Mg3VCo4 (R-3m)

This crystal was built from Mg3VRh4 (R-3m; itself a constructed crystal) by replacing Rh by Co.

We optimised the atoms and lattice with plane-wave r2SCAN in VASP, keeping the symmetry. We then ran RPA@r2SCAN (VASP) on the result. For comparison we relaxed it with PBEsol (VASP) and the machine-learned potential SevenNet-0.

Computing times, on virtual CPUs of a shared Intel Xeon server
Method | k-points | One run
r2SCAN (VASP) | 10×10×10 | 3.1 min on 6 CPUs
PBEsol (VASP) | 10×10×10 | 2.1 min on 2 CPUs
RPA@r2SCAN (VASP) | n/a | 2.8 h on 16 CPUs
SevenNet-0 | n/a | under 1 s on 1 CPU
One run is the wall time to compute the 8-atom cell from scratch, at fixed geometry with those k-points, plus any analysis of its bands, orbitals and charges, which differs between methods. The RPA's time for a cell covers about twenty starts of its program, on the primitive cell and several k-meshes, which count as one run.

The properties listed below are for a state with no moment on Co. The RPA's numerical error is about 5 meV per atom in a crystal with a clear gap and 15 in one without, or at times three times that, so it doesn't resolve smaller differences. Its formation energies count from magnetic elements whose own energies can be 0.1 to 0.2 eV per atom off. The density of states is a broadened average over interpolated bands, and can be 20% or more from the value at the Fermi level itself.

Property | Method and value
Formation energy (eV/atom) | r2SCAN gives 0.168, PBEsol gives 0.080, RPA@r2SCAN gives 0.124, SevenNet-0 gives 0.069
Volume per atom (Å³) | r2SCAN gives 12.58, PBEsol gives 12.53, SevenNet-0 gives 13.23
Bulk modulus (GPa) | SevenNet-0 gives 146
Density of states at E_F (states/eV per atom) | r2SCAN gives 0.56, PBEsol gives 0.61

It has no band gap in r2SCAN, and the states at the Fermi level are mainly Co d.

At 0 K, SevenNet-0 finds no imaginary vibration in a supercell of 32 atoms. In r2SCAN it is unstable against its elements.

The crystal is trigonal (R-3m). Its primitive cell in extended XYZ format, in Å:
8
Lattice="-4.1581 0 0 2.079 -3.601 0 2.079 1.2003 6.7219" pbc="T T T"
Mg 0 0 0
Mg 0 0 5.081
Mg 0 -2.401 1.641
V 2.079 -1.2 3.361
Co 0 0 2.608
Co 0 -2.401 4.114
Co -2.079 -1.2 0.99
Co 2.079 -1.2 5.731